Relaxed structures from a DFT study of pyridine adsorbed on bare CoSi2(111), ending in a Si-Co-Si trilayer

They can include metastable forms and reference structures, such as a clean host or a free molecule. Learned potentials proposed many of the starting structures, and made any amorphous part.

A slab (C5Co27H5NSi54), relaxed in r2SCAN+rVV10 with the first 27 atoms held:
92
Lattice="11.2586 0 0 -5.6293 9.7502 0 0 0 29" pbc="T T F"
Si 0 0 5
Si 3.753 0 5
Si 7.506 0 5
Si -1.876 3.25 5
Si 1.876 3.25 5
Si 5.629 3.25 5
Si -3.753 6.5 5
Si 0 6.5 5
Si 3.753 6.5 5
Co 0 2.167 5.766
Co 3.753 2.167 5.766
Co 7.506 2.167 5.766
Co -1.876 5.417 5.766
Co 1.876 5.417 5.766
Co 5.629 5.417 5.766
Co -3.753 8.667 5.766
Co 0 8.667 5.766
Co 3.753 8.667 5.766
Si 1.876 1.083 6.532
Si 5.629 1.083 6.532
Si 9.382 1.083 6.532
Si 0 4.333 6.532
Si 3.753 4.333 6.532
Si 7.506 4.333 6.532
Si -1.876 7.583 6.532
Si 1.876 7.583 6.532
Si 5.629 7.583 6.532
Si 0.005 2.164 8.03
Si 3.749 2.172 8.043
Si 7.521 2.172 8.043
Si -1.874 5.403 8.041
Si 1.885 5.403 8.042
Si 5.636 5.415 8.039
Si -3.76 8.669 8.041
Si 0.005 8.664 8.049
Si 3.771 8.669 8.042
Co 1.871 1.087 8.835
Co 5.636 1.086 8.849
Co 9.401 1.087 8.836
Co 0.006 4.317 8.831
Co -1.878 7.578 8.845
Co 1.89 7.578 8.847
Co 3.763 4.332 8.851
Co 7.51 4.332 8.852
Co 5.636 7.579 8.853
Si 3.751 0.001 9.573
Si 7.52 0.002 9.573
Si -1.87 3.248 9.638
Si 1.884 3.248 9.637
Si 5.636 3.256 9.645
Si 0.005 6.49 9.565
Si 3.769 6.493 9.646
Si 7.504 6.494 9.646
Si -5.622 9.746 9.642
Si 1.871 1.087 11.124
Si 9.414 1.088 11.126
Si 0.012 4.309 11.118
Si 3.768 4.331 11.143
Si 7.517 4.331 11.143
Si 5.643 7.579 11.147
Si 5.643 1.093 11.158
Si -1.88 7.571 11.152
Si 1.907 7.572 11.154
Co 3.759 0.001 11.845
Co 7.524 0.002 11.845
Co 0.012 6.488 11.834
Co 0.012 0.003 11.944
Co -1.855 3.244 11.939
Co 1.878 3.243 11.936
Co 5.641 3.248 11.951
Co -3.743 6.496 11.953
Co 3.767 6.496 11.952
Si 3.747 2.168 12.548
Si 7.531 2.169 12.548
Si 1.878 5.41 12.548
Si 0.01 8.649 12.536
Si 0.009 2.164 12.609
Si -1.859 5.41 12.551
Si 5.639 5.414 12.607
Si -3.741 8.674 12.565
Si 3.76 8.674 12.564
H 5.652 1.027 14.418
N 0.026 8.708 14.456
H 0.026 6.658 14.639
C 5.665 0.16 15.067
C 0.037 7.586 15.198
C 5.691 0.272 16.439
C 0.063 7.635 16.58
H 5.7 1.257 16.885
H 0.072 6.708 17.137
C 0.078 8.866 17.214
H 0.103 8.929 18.295

A slab (C5Co27H5NSi54), relaxed in r2SCAN+rVV10 with the first 27 atoms held:
92
Lattice="11.2586 0 0 -5.6293 9.7502 0 0 0 29" pbc="T T F"
Si 0 0 5
Si 3.753 0 5
Si 7.506 0 5
Si -1.876 3.25 5
Si 1.876 3.25 5
Si 5.629 3.25 5
Si -3.753 6.5 5
Si 0 6.5 5
Si 3.753 6.5 5
Co 0 2.167 5.766
Co 3.753 2.167 5.766
Co 7.506 2.167 5.766
Co -1.876 5.417 5.766
Co 1.876 5.417 5.766
Co 5.629 5.417 5.766
Co -3.753 8.667 5.766
Co 0 8.667 5.766
Co 3.753 8.667 5.766
Si 1.876 1.083 6.532
Si 5.629 1.083 6.532
Si 9.382 1.083 6.532
Si 0 4.333 6.532
Si 3.753 4.333 6.532
Si 7.506 4.333 6.532
Si -1.876 7.583 6.532
Si 1.876 7.583 6.532
Si 5.629 7.583 6.532
Si 0.001 2.166 8.032
Si 3.732 2.151 8.048
Si 7.539 2.154 8.049
Si -1.873 5.406 8.036
Si 1.875 5.411 8.035
Si 5.632 5.435 8.049
Si -3.751 8.661 8.036
Si 0.001 8.669 8.034
Si 3.753 8.663 8.034
Co 5.638 1.088 8.819
Co 0.003 4.326 8.836
Co 3.753 4.326 8.829
Co 7.51 4.329 8.833
Co -1.876 7.577 8.828
Co 1.872 7.581 8.823
Co 1.846 1.06 8.883
Co 9.423 1.062 8.887
Co 5.634 7.614 8.886
Si -1.873 3.25 9.636
Si 1.877 3.246 9.631
Si 5.634 3.249 9.623
Si -3.747 6.495 9.629
Si 0.006 6.49 9.62
Si 3.748 6.494 9.608
Si -1.87 9.747 9.599
Si 1.88 9.748 9.621
Si -5.624 9.743 9.744
Si 5.643 1.089 11.108
Si 0.002 4.336 11.121
Si 3.754 4.326 11.121
Si 7.515 4.344 11.127
Si -1.824 7.549 11.101
Si 1.845 7.562 11.098
Si 1.858 1.05 11.182
Si 9.41 1.067 11.189
Si 5.645 7.593 11.181
Co 7.497 0.003 11.911
Co 1.884 3.231 11.923
Co 9.37 3.244 11.931
Co 5.647 3.256 11.918
Co -3.741 6.514 11.928
Co 0.009 6.482 11.931
Co 3.743 6.491 11.887
Co -1.858 9.738 11.878
Co 5.627 9.73 12.242
Si 3.79 2.167 12.521
Si 3.641 8.617 12.506
Si 7.491 2.163 12.593
Si -0.016 2.275 12.584
Si -1.875 5.414 12.592
Si 1.881 5.404 12.592
Si 5.627 5.412 12.566
Si -3.593 8.608 12.622
Si 0.001 8.658 12.579
H 5.378 7.725 14.1
N -4.541 9.325 14.071
C 5.47 8.778 14.354
H 2.509 1.009 14.551
C 1.525 0.647 14.814
C 4.686 9.32 15.403
H 3.735 8.848 15.616
C 0.776 1.18 15.821
C 10.764 0.644 16.119
H 1.18 2.014 16.379
H 10.168 1.061 16.919

A slab (C5Co27H5NSi54), relaxed in rev-vdW-DF2 with the first 27 atoms held:
92
Lattice="11.3464 0 0 -5.6732 9.8263 0 0 0 29.2262" pbc="T T F"
Si 0 0 5.039
Si 3.782 0 5.039
Si 7.564 0 5.039
Si -1.891 3.275 5.039
Si 1.891 3.275 5.039
Si 5.673 3.275 5.039
Si -3.782 6.551 5.039
Si 0 6.551 5.039
Si 3.782 6.551 5.039
Co 0 2.184 5.811
Co 3.782 2.184 5.811
Co 7.565 2.184 5.811
Co -1.891 5.459 5.811
Co 1.891 5.459 5.811
Co 5.673 5.459 5.811
Co -3.782 8.735 5.811
Co 0 8.735 5.811
Co 3.782 8.735 5.811
Si 1.891 1.091 6.583
Si 5.673 1.091 6.583
Si 9.455 1.091 6.583
Si 0 4.367 6.583
Si 3.782 4.367 6.583
Si 7.564 4.367 6.583
Si -1.891 7.642 6.583
Si 1.891 7.642 6.583
Si 5.673 7.642 6.583
Si 0.003 2.183 8.09
Si 3.774 2.191 8.105
Si 7.579 2.191 8.105
Si -1.89 5.444 8.104
Si 1.897 5.445 8.104
Si 5.678 5.458 8.101
Si -3.793 8.738 8.103
Si 0.004 8.732 8.114
Si 3.8 8.739 8.104
Co 1.879 1.099 8.906
Co 5.678 1.098 8.919
Co 9.475 1.099 8.908
Co 0.004 4.35 8.902
Co 3.789 4.367 8.925
Co 7.567 4.367 8.925
Co -1.897 7.636 8.914
Co 1.905 7.637 8.916
Co 5.678 7.639 8.926
Si 3.777 0.003 9.649
Si 0.004 6.541 9.649
Si 7.578 0.003 9.652
Si -1.886 3.275 9.727
Si 1.895 3.275 9.725
Si 5.678 3.285 9.732
Si 3.797 6.544 9.734
Si 7.558 6.544 9.734
Si -5.669 9.823 9.731
Si 1.88 1.098 11.216
Si 5.683 1.108 11.246
Si 9.484 1.098 11.218
Si 0.008 4.347 11.21
Si 3.793 4.367 11.238
Si 7.572 4.367 11.238
Si -1.903 7.629 11.239
Si 1.921 7.63 11.241
Si 5.682 7.64 11.241
Co 3.784 0.003 11.936
Co 7.578 0.003 11.94
Co 0.007 6.544 11.935
Co -1.873 3.272 12.044
Co 1.888 3.272 12.042
Co 0.008 0.004 12.052
Co 5.681 3.277 12.056
Co -3.778 6.548 12.059
Co 3.793 6.548 12.059
Si 0.005 8.722 12.643
Si 0.005 2.184 12.742
Si 3.771 2.186 12.68
Si 7.586 2.187 12.682
Si -1.877 5.456 12.688
Si 1.886 5.457 12.687
Si 5.678 5.458 12.748
Si -3.773 8.744 12.699
Si 3.783 8.744 12.7
H 5.678 1.054 14.527
N 0.005 8.798 14.581
H 0.005 6.736 14.773
C 5.679 0.183 15.187
C 0.005 7.675 15.332
C 5.681 0.303 16.564
C 0.007 7.734 16.72
H 5.682 1.298 17.007
H 0.007 6.804 17.288
C 0.008 8.974 17.35
H 0.01 9.044 18.438

A slab (C5Co27H5NSi54), relaxed in vdW-DF2 with the first 27 atoms held:
92
Lattice="11.6053 0 0 -5.8027 10.0505 0 0 0 29.8932" pbc="T T F"
Si 0 0 5.154
Si 3.869 0 5.154
Si 7.737 0 5.154
Si -1.934 3.35 5.154
Si 1.934 3.35 5.154
Si 5.802 3.35 5.154
Si -3.869 6.7 5.154
Si 0 6.7 5.154
Si 3.869 6.7 5.154
Co 0 2.234 5.944
Co 3.869 2.234 5.944
Co 7.737 2.234 5.944
Co -1.934 5.584 5.944
Co 1.934 5.584 5.944
Co 5.802 5.584 5.944
Co -3.869 8.934 5.944
Co 0 8.934 5.944
Co 3.869 8.934 5.944
Si 1.934 1.116 6.733
Si 5.802 1.116 6.733
Si 9.671 1.116 6.733
Si 0 4.466 6.733
Si 3.869 4.466 6.733
Si 7.737 4.466 6.733
Si -1.934 7.817 6.733
Si 1.934 7.817 6.733
Si 5.802 7.817 6.733
Si 0.006 2.229 8.264
Si 3.858 2.237 8.286
Si 7.759 2.237 8.286
Si -1.928 5.564 8.285
Si 1.94 5.564 8.286
Si 5.809 5.58 8.283
Si -3.879 8.94 8.284
Si 0.005 8.93 8.301
Si 3.89 8.941 8.285
Co 1.921 1.123 9.113
Co 5.808 1.124 9.123
Co 9.697 1.123 9.115
Co 0.006 4.442 9.108
Co 3.875 4.464 9.134
Co 7.744 4.463 9.135
Co -1.942 7.808 9.12
Co 1.952 7.809 9.122
Co 5.809 7.814 9.135
Si 3.864 0.002 9.871
Si 7.753 0.003 9.872
Si 0.005 6.687 9.861
Si -1.925 3.345 9.967
Si 1.939 3.345 9.964
Si 5.809 3.36 9.966
Si 3.888 6.691 9.968
Si 7.731 6.69 9.969
Si -5.795 10.046 9.974
Si 1.931 1.115 11.482
Si 5.818 1.141 11.513
Si 9.704 1.118 11.485
Si 0.013 4.441 11.477
Si 3.883 4.46 11.507
Si 7.751 4.46 11.506
Si -1.953 7.793 11.509
Si 1.98 7.796 11.512
Si 5.817 7.811 11.509
Co 0.012 6.693 12.192
Co -1.921 10.045 12.206
Co 1.948 10.047 12.206
Co 0.014 0 12.34
Co -1.91 3.341 12.329
Co 1.935 3.338 12.325
Co 5.815 3.353 12.335
Co -3.864 6.691 12.339
Co 3.888 6.691 12.337
Si 0.009 8.917 12.935
Si 3.863 2.233 13
Si 7.758 2.235 13.001
Si -1.92 5.578 13.001
Si 1.936 5.576 12.996
Si -3.853 8.937 13.02
Si 3.87 8.938 13.019
Si 0.008 2.229 13.064
Si 5.81 5.58 13.071
N 0.027 8.96 14.948
H 5.795 0.991 14.973
H 0.063 6.894 15.119
C 5.823 0.108 15.595
C 0.06 7.816 15.681
C 5.852 0.192 16.979
C 0.091 7.839 17.074
H 5.847 1.167 17.446
H 0.118 6.903 17.614
C 0.087 9.066 17.738
H 0.111 9.108 18.819
